Computed properties of NaAgHgTe2 (P-4m2)

The formula and the starting structure were drawn at random, so another structure may well be more stable.

Method
The geometry is from PBEsol (VASP, 520 eV cutoff) under symmetry constraints. Single-point runs followed with the hybrid PBE0 (VASP). Values from the machine-learned potential PET-OMAD-S follow a separate relaxation.

Computing times, on virtual CPUs of a shared server
Method | k-points | One run
PBEsol (VASP) | 6×6×4 | not given
r2SCAN (GPAW) | 6×6×4 | 2.6 min on 2 CPUs
PBE0 (VASP) | 3×3×2 | not given
PET-OMAD-S | n/a | under 1 s on 1 CPU
One run is the wall time to compute the 5-atom cell from scratch, at fixed geometry with those k-points, plus any analysis of its bands, orbitals and charges, which differs between methods.

Spin-orbit coupling is left out of the properties listed below, though the crystal holds Hg and Te.

Structure
data_NaAgHgTe2
_symmetry_space_group_name_H-M 'P-4m2'
_symmetry_Int_Tables_number 115
_cell_length_a 4.654
_cell_length_b 4.654
_cell_length_c 6.821
_cell_angle_alpha 90
_cell_angle_beta 90
_cell_angle_gamma 90
loop_
_atom_site_label
_atom_site_fract_x
_atom_site_fract_y
_atom_site_fract_z
Na1 0.5 0.5 0.5
Ag1 0 0 0.5
Te1 0 0.5 0.243
Hg1 0.5 0.5 0

Properties
Band gap (eV): PBEsol gives 0.00, PBE0 gives 1.09
Formation energy (eV/atom): PBEsol gives −0.259, PET-OMAD-S gives −0.255
Volume per atom (Å³): PBEsol gives 29.55, PET-OMAD-S gives 29.68
Bulk modulus (GPa): PBEsol gives 39, PET-OMAD-S gives 37
Highest TO phonon at Γ (cm⁻¹): PBEsol gives 199, PET-OMAD-S gives 197

It has no band gap in PBEsol.

Stability
At 0 K, PBEsol finds no imaginary vibration at the zone centre.